Relaxed structures: P63/mmc CaIn2P2(10-10) on Cmcm BaCu4S3(011)

1 cell of CaIn2P2(10-10) on 1 of BaCu4S3(011), with [1-210] along [100]; the film is strained by +0.3% and −2.7% in the plane and +0.6% along its normal. The learned potential PET-MAD placed the film on the substrate, for up to three pairs of terminations. DFT then relaxed up to 6 Å on each side of the interface, with the rest of the substrate held and the rest of the film rigid, and the same atoms of each slab alone.

The interface (12 Ba, 14 Ca, 48 Cu, 28 In, 28 P and 36 S atoms), relaxed in r2SCAN+rVV10:
166
Lattice="3.9271 0 0 0 17.4727 0 0 0 64" pbc="T T F"
S 1.961 13.079 7.137
S 3.926 16.684 7.08
Cu 1.958 15.527 7.16
Cu 3.924 14.066 7.257
S 0.043 3.868 7.548
Cu 0.033 6.077 7.737
Cu 2.007 4.534 8.279
Ba 1.966 1.136 8.602
S 0.027 7.955 8.8
Ba 1.986 10.475 8.918
Cu 0.002 15.836 9.219
Cu 1.956 13.907 9.265
Cu 1.991 6.909 9.408
Cu 0.062 4.926 9.863
S 0.017 12.422 10.325
S 1.965 15.871 10.368
S 0.005 1.511 11.03
S 2.015 5.187 11.111
Cu 1.98 12.669 11.579
Cu 3.885 3.587 11.829
Cu 0.01 10.682 11.816
S 1.973 9.51 11.953
Cu 1.964 1.686 12.158
Ba 0 7.228 12.715
Ba 0 16.042 12.77
Cu 1.964 4.112 13.327
S 1.964 13.684 13.563
Cu 0 12.591 13.691
Cu 0 2.18 13.801
Cu 1.964 10.878 13.774
S 1.964 0.769 14.325
S 0 4.357 14.4
S 1.964 7.269 15.203
S 0 10.856 15.278
Cu 0 0.747 15.829
Cu 1.964 9.445 15.802
Cu 1.964 16.507 15.912
S 0 15.414 16.04
Cu 0 7.514 16.276
Ba 1.964 13.056 16.832
Ba 1.964 4.397 16.887
Cu 0 9.939 17.444
S 0 2.039 17.68
Cu 1.964 0.946 17.808
Cu 1.964 8.008 17.918
Cu 0 16.706 17.891
S 0 6.597 18.442
S 1.964 10.184 18.517
S 0 13.096 19.32
S 1.964 16.683 19.395
Cu 1.964 6.575 19.946
Cu 0 15.273 19.919
Cu 0 4.862 20.029
S 1.964 3.768 20.157
Cu 1.964 13.341 20.393
Ba 0 1.411 20.95
Ba 0 10.225 21.005
Cu 1.964 15.767 21.562
S 1.964 7.867 21.797
Cu 0 6.774 21.925
Cu 1.964 5.06 22.008
Cu 0 13.835 22.035
S 1.964 12.425 22.559
S 0 16.012 22.634
S 1.964 1.451 23.437
S 0 5.038 23.513
Cu 1.964 3.627 24.036
Cu 1.964 10.689 24.146
Cu 0 12.402 24.063
S 0 9.596 24.274
Cu 0 1.696 24.51
Ba 1.964 7.238 25.067
Ba 1.964 16.052 25.122
Cu 0.014 4.1 25.683
S 3.867 13.767 25.841
Cu 1.902 12.604 25.97
Cu 2.086 2.223 26.228
Cu 3.782 10.696 26.25
S 3.866 0.71 26.643
S 1.973 4.427 26.712
S 1.851 10.947 27.537
S 0.053 7.505 27.557
Cu 1.774 0.57 28.142
S 1.757 15.407 28.428
Cu 3.692 16.493 28.403
Cu 0.139 9.515 28.615
Cu 2.029 7.66 28.708
Ba 3.783 12.947 28.907
Ba 0.052 4.771 29.203
S 1.95 2.294 29.599
Cu 3.899 1.087 29.877
Cu 1.158 16.275 30.41
Cu 2.08 9.489 30.584
Cu 0.122 7.957 30.727
S 0.111 10.423 30.768
S 2.091 6.766 30.881
In 3.144 17.113 32.03
In 2.635 2.355 32.157
P 1.154 15.519 32.566
P 0.687 3.803 32.791
Ca 2.706 5.905 33.525
Ca 2.977 13.868 33.991
In 0.792 2.441 35.038
P 0.79 7.199 35.041
In 0.926 17.067 34.958
P 0.961 12.251 35.055
P 2.769 3.519 36.247
In 2.761 8.317 36.185
In 2.913 11.105 36.191
P 2.874 15.886 36.167
Ca 0.831 5.405 37.305
Ca 0.894 14.02 37.365
In 2.829 2.343 38.545
In 2.823 17.066 38.538
P 2.822 7.126 38.571
P 2.83 12.283 38.574
P 0.863 3.548 39.736
P 0.862 15.861 39.73
In 0.858 8.33 39.763
In 0.867 11.08 39.765
Ca 2.823 5.336 40.911
Ca 2.828 14.073 40.911
In 0.866 2.343 42.062
P 0.859 7.126 42.088
P 0.866 12.283 42.091
In 0.86 17.066 42.055
P 2.825 15.861 43.247
P 2.827 3.548 43.253
In 2.822 8.33 43.28
In 2.83 11.08 43.282
Ca 0.86 5.336 44.428
Ca 0.865 14.073 44.428
In 2.829 2.343 45.579
P 2.822 7.126 45.605
P 2.83 12.283 45.608
In 2.823 17.066 45.572
P 0.863 3.548 46.77
In 0.858 8.33 46.797
In 0.867 11.08 46.799
P 0.862 15.861 46.764
Ca 2.823 5.336 47.945
Ca 2.828 14.073 47.945
In 0.866 2.343 49.096
P 0.859 7.126 49.122
P 0.866 12.283 49.125
In 0.86 17.066 49.089
P 2.827 3.548 50.288
In 2.822 8.33 50.314
In 2.83 11.08 50.316
P 2.825 15.861 50.281
Ca 0.86 5.265 51.481
Ca 0.861 14.144 51.477
In 2.826 2.35 52.699
P 2.823 7.159 52.65
P 2.825 12.257 52.653
In 2.823 17.066 52.691
P 0.862 3.556 53.815
In 0.86 8.316 53.84
In 0.862 11.11 53.848
P 0.86 15.855 53.807
Ca 2.825 5.176 54.85
Ca 2.824 14.237 54.849
P 0.861 6.959 56.212
P 0.861 12.469 56.225
In 2.824 8.329 56.925
In 2.825 11.102 56.944

The strained slab of P63/mmc CaIn2P2(10-10) alone (14 Ca, 28 In and 28 P atoms), relaxed in r2SCAN+rVV10:
70
Lattice="3.9271 0 0 0 17.4727 0 0 0 38.4" pbc="T T F"
In 2.807 2.33 6.825
In 2.808 17.058 6.823
P 0.843 3.759 7.372
P 0.845 15.628 7.37
Ca 2.806 5.511 8.792
Ca 2.809 13.875 8.79
In 0.843 2.369 9.765
P 0.843 7.124 9.812
P 0.845 12.263 9.813
In 0.844 17.018 9.762
P 2.808 15.88 10.95
P 2.807 3.506 10.954
In 2.806 8.307 10.952
In 2.809 11.08 10.953
Ca 0.842 5.415 12.158
Ca 0.846 13.972 12.157
In 2.811 2.332 13.316
P 2.804 7.115 13.342
P 2.812 12.272 13.345
In 2.805 17.055 13.309
P 0.845 3.537 14.507
In 0.84 8.319 14.534
In 0.849 11.069 14.536
P 0.844 15.85 14.501
Ca 2.805 5.325 15.682
Ca 2.81 14.062 15.682
In 0.848 2.332 16.833
In 0.842 17.055 16.826
P 0.841 7.115 16.859
P 0.848 12.272 16.862
P 2.809 3.537 18.024
P 2.807 15.85 18.018
In 2.804 8.319 18.051
In 2.812 11.069 18.053
Ca 0.842 5.325 19.199
Ca 0.846 14.062 19.199
In 2.805 17.055 20.343
In 2.811 2.332 20.35
P 2.804 7.115 20.376
P 2.812 12.272 20.379
P 0.845 3.537 21.541
P 0.844 15.85 21.535
In 0.84 8.319 21.568
In 0.849 11.069 21.57
Ca 2.805 5.325 22.716
Ca 2.81 14.062 22.716
In 0.848 2.332 23.867
P 0.841 7.115 23.893
P 0.848 12.272 23.896
In 0.842 17.055 23.86
P 2.809 3.537 25.058
In 2.804 8.319 25.085
In 2.812 11.069 25.087
P 2.807 15.85 25.052
Ca 0.843 14.132 26.248
Ca 0.842 5.254 26.253
P 2.805 7.148 27.421
P 2.807 12.246 27.424
In 2.808 2.339 27.47
In 2.804 17.055 27.463
P 0.844 3.545 28.586
In 0.841 8.305 28.611
In 0.844 11.099 28.619
P 0.842 15.844 28.578
Ca 2.807 5.165 29.621
Ca 2.806 14.226 29.62
P 0.842 6.948 30.983
P 0.843 12.457 30.996
In 2.806 8.318 31.696
In 2.807 11.091 31.715
